Relaxed surfaces of AgBa4Ga5Se12 (P-4)

Miller indices refer to the conventional cell with roughly a = 13.9 Å, c = 6.6 Å. A slab's termination, or an adsorbate's site, needn't be the most stable one. Unless it was free, the lattice is the bulk crystal's, which may come from another functional.

A (110) slab (4 Ag, 16 Ba, 20 Ga and 48 Se atoms), relaxed in r2SCAN+rVV10 with the first 54 atoms held:
88
Lattice="6.56 0 0 0 19.3258 0 0 0 35.1258" pbc="T T F"
Se 4.98 11.472 12.542
Se 1.692 17.531 12.528
Se 1.905 13.608 12.553
Se 5.177 15.398 12.558
Ga 3.28 0 12.731
Ga 0 9.663 12.731
Se 1.692 1.795 12.935
Se 5.177 3.928 12.905
Se 1.905 5.718 12.91
Se 4.98 7.854 12.921
Ga 2.924 3.679 13.74
Ga 6.222 5.971 13.728
Se 1.58 9.853 14.541
Se 4.868 19.122 14.527
Ba 3.509 12.672 15.273
Ba 0.317 16.306 15.26
Ba 3.051 7.121 15.74
Ba 6.243 2.528 15.751
Se 3.085 3.507 16.112
Se 6.28 6.27 16.098
Se 0.28 13.03 16.125
Se 3.475 15.945 16.238
Ga 0.338 10.659 16.423
Ga 3.636 18.317 16.411
Se 4.655 9.842 16.676
Se 1.383 19.153 16.659
Ag 1.333 4.831 17.563
Ag 5.227 14.494 17.563
Se 4.655 19.147 18.45
Se 1.383 9.836 18.467
Ga 3.636 10.671 18.715
Ga 0.338 18.329 18.703
Se 3.475 13.043 18.888
Se 6.28 3.393 19.027
Se 3.085 6.156 19.014
Se 0.28 15.959 19.001
Ba 3.051 2.542 19.386
Ba 6.243 7.135 19.375
Ba 0.317 12.682 19.866
Ba 3.509 16.317 19.853
Se 4.868 9.867 20.599
Se 1.58 19.136 20.585
Ga 6.222 3.692 21.398
Ga 2.924 5.984 21.386
Se 4.98 1.809 22.205
Se 1.905 3.945 22.216
Se 5.177 5.735 22.221
Se 1.692 7.868 22.191
Ga 0 0 22.394
Ga 3.28 9.663 22.394
Se 1.692 11.458 22.598
Se 5.177 13.591 22.568
Se 1.905 15.381 22.573
Se 4.98 17.517 22.584
Ag 5.085 4.893 7.922
Se 1.177 0.327 8.645
Se 4.378 9.326 8.589
Se 0.316 6.278 8.986
Se 3.373 3.476 9.109
Se 6.362 13.262 9.308
Se 3.086 15.727 9.298
Ga 3.151 1.09 9.404
Ga 6.337 8.571 9.391
Ba 3.141 12.391 9.714
Ba 6.424 16.588 9.71
Ba 0.161 2.986 10.245
Ba 3.37 6.717 10.248
Se 4.801 0.221 10.829
Se 1.454 9.447 10.797
Ga 6.24 13.361 11.645
Ga 2.963 15.64 11.633
Ga 2.95 13.354 23.463
Ga 6.228 15.626 23.456
Se 1.481 0.324 24.247
Se 4.738 9.325 24.26
Ba 3.361 3.109 25.05
Ba 0.075 6.549 25.053
Ba 6.383 11.871 25.25
Ba 3.165 17.089 25.255
Ga 6.363 1.277 25.638
Ga 3.06 8.376 25.655
Se 3.22 12.984 25.829
Se 6.27 16.115 25.816
Se 0.175 3.502 26.022
Se 3.447 6.156 26.038
Ag 1.41 14.494 26.417
Se 4.472 0.38 26.512
Se 1.173 9.283 26.525

A (100) slab (4 Ag, 16 Ba, 20 Ga and 48 Se atoms), relaxed in r2SCAN+rVV10 with the first 28 atoms held:
88
Lattice="13.12 0 0 0 13.6654 0 0 0 29.4654" pbc="T T F"
Se 3.085 6.922 12.77
Se 9.645 6.922 12.77
Ga 6.222 10.35 12.827
Ga 12.782 10.35 12.827
Se 1.58 1.145 13.319
Se 8.14 1.145 13.319
Se 4.98 12.252 13.588
Se 11.54 12.252 13.588
Ba 3.051 3.925 14.403
Ba 9.611 3.925 14.403
Ga 0 0 14.733
Ga 6.56 0 14.733
Ag 1.333 6.833 14.733
Ag 7.893 6.833 14.733
Se 6.28 8.885 14.714
Se 12.84 8.885 14.714
Se 6.28 4.78 14.751
Se 12.84 4.78 14.751
Ba 3.051 9.741 15.063
Ba 9.611 9.741 15.063
Se 4.98 1.413 15.878
Se 11.54 1.413 15.878
Se 1.58 12.52 16.146
Se 8.14 12.52 16.146
Ga 6.222 3.315 16.639
Ga 12.782 3.315 16.639
Se 3.085 6.744 16.695
Se 9.645 6.744 16.695
Se 3.248 1.805 8.13
Ga 4.34 7.803 8.232
Ag 5.67 1.305 8.345
Se 11.523 1.138 8.448
Se 11.586 5.21 8.706
Se 4.9 5.436 8.713
Ba 6.999 10.421 8.747
Ba 0.559 10.801 8.972
Se 8.383 7.757 9.178
Se 1.848 7.976 9.161
Ga 10.679 3.372 9.64
Ga 3.681 3.592 9.604
Se 8.235 3.439 9.889
Se 6.906 13.429 9.898
Se 0.021 0.265 9.967
Se 11.61 9.541 10.809
Ba 3.684 0.048 10.946
Se 5.048 9.459 10.863
Ba 10.043 13.517 11.044
Se 1.771 4.048 11.051
Ga 9.33 8.58 11.114
Ga 7.088 1.858 11.238
Ga 2.792 8.652 11.231
Ga 0.417 2.181 11.523
Ba 6.462 6.107 11.459
Ba 12.666 6.298 11.464
Se 4.97 2.88 11.701
Se 11.306 2.804 11.932
Se 8.426 10.715 11.944
Se 1.869 10.855 11.953
Se 8.429 2.81 17.512
Se 1.866 2.95 17.522
Se 4.746 10.862 17.533
Se 11.53 10.785 17.765
Ga 6.977 11.484 17.942
Ba 6.106 7.367 18.002
Ba 13.022 7.558 18.006
Ga 9.352 5.013 18.234
Ga 0.528 11.807 18.228
Ba 3.483 0.149 18.421
Ga 2.77 5.085 18.351
Se 8.331 9.618 18.414
Ba 10.244 13.617 18.52
Se 11.608 4.206 18.602
Se 5.05 4.125 18.656
Se 6.581 13.4 19.498
Se 0.346 0.236 19.567
Se 1.675 10.226 19.576
Ga 4.119 10.294 19.826
Ga 10.241 10.073 19.862
Se 8.408 5.689 20.305
Se 1.823 5.908 20.288
Ba 7.119 2.864 20.494
Ba 0.439 3.245 20.718
Se 11.46 8.229 20.752
Se 5.026 8.455 20.76
Se 4.963 12.527 21.017
Ag 12.23 12.36 21.121
Ga 10.9 5.863 21.233
Se 9.808 11.86 21.335

A (110) slab (4 Ag, 16 Ba, 20 Ga and 48 Se atoms), relaxed in r2SCAN+rVV10 with the first 47 atoms held:
88
Lattice="6.56 0 0 0 19.3258 0 0 0 35.5192" pbc="T T F"
Se 4.655 9.842 12.048
Ag 1.333 4.831 12.935
Ag 5.227 14.494 12.935
Se 1.383 9.836 13.839
Se 4.655 19.147 13.822
Ga 3.636 10.671 14.087
Ga 0.338 18.329 14.075
Se 3.475 13.043 14.26
Se 6.28 3.393 14.4
Se 3.085 6.156 14.386
Se 0.28 15.959 14.374
Ba 6.243 7.135 14.747
Ba 3.051 2.542 14.758
Ba 0.317 12.682 15.239
Ba 3.509 16.317 15.225
Se 4.868 9.867 15.972
Se 1.58 19.136 15.957
Ga 6.222 3.692 16.77
Ga 2.924 5.984 16.758
Se 4.98 1.809 17.577
Se 1.905 3.945 17.588
Se 5.177 5.735 17.593
Se 1.692 7.868 17.563
Ga 0 0 17.767
Ga 3.28 9.663 17.767
Se 5.177 13.591 17.94
Se 1.905 15.381 17.945
Se 1.692 11.458 17.97
Se 4.98 17.517 17.956
Ga 2.924 13.342 18.775
Ga 6.222 15.634 18.763
Se 1.58 0.19 19.576
Se 4.868 9.459 19.562
Ba 3.509 3.009 20.308
Ba 0.317 6.643 20.295
Ba 6.243 12.191 20.786
Ba 3.051 16.784 20.775
Se 3.085 13.17 21.147
Se 6.28 15.933 21.134
Se 0.28 3.367 21.16
Se 3.475 6.282 21.273
Ga 3.636 8.654 21.446
Ga 0.338 0.996 21.458
Se 4.655 0.179 21.711
Se 1.383 9.49 21.694
Ag 5.227 4.831 22.598
Ag 1.333 14.494 22.598
Se 1.765 17.189 7.983
Se 1.694 1.873 8.21
Se 5.239 3.808 8.234
Se 2.072 5.773 8.367
Ga 2.66 19.124 8.669
Ga 2.999 3.649 9.153
Ga 6.516 5.445 9.276
Se 1.523 9.94 9.801
Se 4.772 19.119 9.847
Ba 0.255 16.391 10.59
Ba 3.327 12.545 10.801
Ba 6.197 2.384 11.175
Ba 2.803 7.333 11.19
Se 0.138 13.045 11.346
Se 6.122 6.26 11.42
Se 3.032 3.419 11.538
Se 3.463 15.905 11.599
Ga 0.372 10.621 11.684
Ga 3.666 18.268 11.789
Se 1.407 19.123 12.044
Se 1.479 0.138 23.427
Se 4.699 9.407 23.484
Ga 0.397 8.577 23.726
Ga 3.733 1 23.855
Se 3.47 3.411 23.981
Se 0.349 6.212 24.02
Se 6.237 12.997 23.966
Se 2.715 16.108 24.225
Ba 2.963 11.991 24.346
Ba 5.963 17.032 24.272
Ba 0.233 2.818 24.738
Ba 3.525 6.691 24.955
Se 1.504 9.416 25.673
Se 4.857 0.323 25.756
Ga 3.209 15.079 26.247
Ga 6.308 13.296 26.342
Ga 5.951 9.436 26.852
Se 5.352 15.42 27.099
Se 4.986 11.524 27.269
Se 1.972 13.408 27.27
Se 5.015 7.537 27.575

A (001) slab (4 Ag, 16 Ba, 20 Ga and 48 Se atoms), relaxed in r2SCAN+rVV10 with the first 31 atoms held:
88
Lattice="13.6654 0 0 0 13.6654 0 0 0 28.7248" pbc="T T F"
Ag 0 6.833 12.513
Se 4.178 3.933 12.563
Se 9.488 9.733 12.563
Se 1.413 1.145 12.76
Se 12.252 12.52 12.76
Se 8.246 5.707 12.872
Se 5.419 7.958 12.872
Se 11.003 2.916 13.085
Se 2.663 10.75 13.085
Ga 10.147 4.944 14.104
Ga 3.518 8.721 14.104
Ba 0.33 3.925 14.231
Ba 13.335 9.741 14.231
Se 11.703 6.744 14.265
Se 1.963 6.922 14.265
Ga 6.833 6.833 14.46
Ba 9.741 0.33 14.689
Se 6.744 1.963 14.655
Se 6.922 11.703 14.655
Ba 3.925 13.335 14.689
Ga 4.944 3.518 14.816
Ga 8.721 10.147 14.816
Se 2.916 2.663 15.835
Se 10.75 11.003 15.835
Se 5.707 5.419 16.048
Se 7.958 8.246 16.048
Se 12.52 1.413 16.16
Se 1.145 12.252 16.16
Ag 6.833 0 16.407
Se 9.733 4.178 16.357
Se 3.933 9.488 16.357
Ga 6.833 6.833 7.517
Se 6.457 1.742 7.888
Se 7.209 11.923 7.888
Ba 9.738 0.763 8.499
Ba 3.928 12.902 8.499
Ga 4.997 3.312 8.738
Ga 8.668 10.353 8.738
Se 2.805 2.558 9.189
Se 10.86 11.107 9.189
Se 9.772 4.021 9.545
Se 5.73 5.386 9.464
Se 7.936 8.28 9.464
Se 3.893 9.644 9.545
Se 12.646 1.483 9.614
Se 1.02 12.182 9.614
Ag 6.833 0 9.89
Ga 11.686 3.362 10.775
Se 13.548 4.915 10.811
Se 0.117 8.75 10.811
Ga 1.979 10.304 10.775
Ba 2.973 6.627 10.855
Ba 10.692 7.038 10.855
Ga 0 0 11.177
Se 4.791 0.035 11.51
Ga 3.276 1.932 11.485
Ga 10.389 11.733 11.485
Se 8.875 13.63 11.51
Ba 7.365 2.951 11.57
Ba 6.301 10.714 11.57
Ga 11.742 3.272 17.447
Se 13.636 4.802 17.389
Ba 3.009 6.356 17.429
Ba 10.656 7.309 17.429
Se 0.029 8.863 17.389
Ga 1.923 10.394 17.447
Ga 0 0 17.74
Se 4.927 0.105 18.109
Ga 3.379 1.982 18.142
Ga 10.286 11.683 18.142
Se 8.738 13.56 18.109
Ba 7.085 3.071 18.167
Ba 6.58 10.595 18.167
Ag 0 6.833 19.004
Se 1.496 1.017 19.291
Se 12.169 12.649 19.291
Se 4.026 3.881 19.378
Se 9.639 9.784 19.378
Se 8.36 5.737 19.542
Se 5.305 7.928 19.542
Se 11.195 2.752 19.736
Se 2.47 10.914 19.736
Ga 10.376 4.939 20.158
Ga 3.29 8.726 20.158
Ba 0.779 3.931 20.431
Ba 12.886 9.734 20.431
Se 11.985 6.411 20.995
Se 1.681 7.254 20.995

A (110) slab (6 Ag, 24 Ba, 30 Ga and 72 Se atoms), relaxed in r2SCAN+rVV10 with the first 50 atoms held:
132
Lattice="6.56 0 0 0 19.3258 0 0 0 44.7887" pbc="T T F"
Se 4.655 9.842 16.676
Se 1.383 19.153 16.659
Ag 1.333 4.831 17.563
Ag 5.227 14.494 17.563
Se 4.655 19.147 18.45
Se 1.383 9.836 18.467
Ga 3.636 10.671 18.715
Ga 0.338 18.329 18.703
Se 3.475 13.043 18.888
Se 6.28 3.393 19.027
Se 3.085 6.156 19.014
Se 0.28 15.959 19.001
Ba 3.051 2.542 19.386
Ba 6.243 7.135 19.375
Ba 0.317 12.682 19.866
Ba 3.509 16.317 19.853
Se 4.868 9.867 20.599
Se 1.58 19.136 20.585
Ga 6.222 3.692 21.398
Ga 2.924 5.984 21.386
Se 4.98 1.809 22.205
Se 1.905 3.945 22.216
Se 5.177 5.735 22.221
Se 1.692 7.868 22.191
Ga 0 0 22.394
Ga 3.28 9.663 22.394
Se 1.692 11.458 22.598
Se 5.177 13.591 22.568
Se 1.905 15.381 22.573
Se 4.98 17.517 22.584
Ga 2.924 13.342 23.403
Ga 6.222 15.634 23.391
Se 1.58 0.19 24.204
Se 4.868 9.459 24.189
Ba 3.509 3.009 24.936
Ba 0.317 6.643 24.922
Ba 6.243 12.191 25.414
Ba 3.051 16.784 25.403
Se 0.28 3.367 25.787
Se 3.085 13.17 25.775
Se 6.28 15.933 25.761
Se 3.475 6.282 25.901
Ga 0.338 0.996 26.086
Ga 3.636 8.654 26.074
Se 4.655 0.179 26.339
Se 1.383 9.49 26.322
Ag 5.227 4.831 27.226
Ag 1.333 14.494 27.226
Se 1.383 0.173 28.129
Se 4.655 9.484 28.113
Ag 5.037 4.907 7.961
Se 4.336 9.309 8.619
Se 1.151 0.331 8.665
Se 0.295 6.281 8.987
Se 3.335 3.482 9.15
Se 6.404 13.265 9.321
Se 3.142 15.693 9.306
Ga 3.119 1.097 9.432
Ga 6.3 8.563 9.413
Ba 3.161 12.361 9.732
Ba 6.465 16.589 9.731
Ba 0.114 2.996 10.279
Ba 3.316 6.709 10.305
Se 4.79 0.2 10.814
Se 1.414 9.457 10.81
Ga 3.033 15.6 11.635
Ga 6.292 13.37 11.652
Se 4.989 11.517 12.543
Se 1.744 17.463 12.519
Se 1.935 13.622 12.604
Se 5.221 15.363 12.616
Ga 6.524 9.719 12.75
Ga 3.278 19.263 12.716
Se 1.684 1.766 12.886
Se 4.957 7.864 12.915
Se 5.108 3.938 12.951
Se 1.821 5.694 12.957
Ga 2.86 3.647 13.757
Ga 6.15 5.981 13.776
Se 1.574 9.845 14.525
Se 4.872 19.131 14.504
Ba 3.541 12.7 15.249
Ba 0.351 16.275 15.236
Ba 6.217 2.505 15.78
Ba 3.012 7.146 15.768
Se 3.043 3.473 16.117
Se 6.229 6.261 16.133
Se 0.31 13.025 16.163
Se 3.484 15.957 16.258
Ga 0.342 10.662 16.422
Ga 3.641 18.321 16.402
Ga 3.638 1.003 28.379
Ga 0.339 8.666 28.359
Se 3.494 3.377 28.568
Se 0.289 6.295 28.663
Se 6.267 13.064 28.699
Se 3.043 15.849 28.702
Ba 6.232 16.773 29.043
Ba 3.057 12.235 29.056
Ba 0.32 3.025 29.512
Ba 3.508 6.647 29.512
Se 1.598 9.498 30.219
Se 4.876 0.175 30.255
Ga 6.195 13.369 31.079
Ga 2.88 15.641 31.083
Se 4.948 11.5 31.924
Se 1.887 13.581 31.875
Se 5.151 15.421 31.872
Se 1.636 17.508 31.934
Ga 0.002 9.71 31.995
Ga 3.258 19.281 32.01
Se 1.83 1.876 32.184
Se 5.105 7.809 32.169
Se 5.318 3.955 32.295
Se 2.031 5.719 32.32
Ga 3.093 3.691 33.169
Ga 6.353 5.992 33.166
Se 1.485 10.007 33.87
Se 4.725 18.985 33.897
Ba 3.345 12.776 34.747
Ba 0.042 16.215 34.751
Ba 6.482 2.168 34.88
Ba 3.255 7.483 34.891
Ga 6.379 10.955 35.274
Ga 3.062 18.032 35.304
Se 3.284 3.266 35.523
Se 6.368 6.5 35.512
Se 0.179 13.177 35.697
Se 3.44 15.814 35.715
Ag 1.503 4.842 36.044
Se 4.503 10.07 36.196
Se 1.185 18.923 36.214
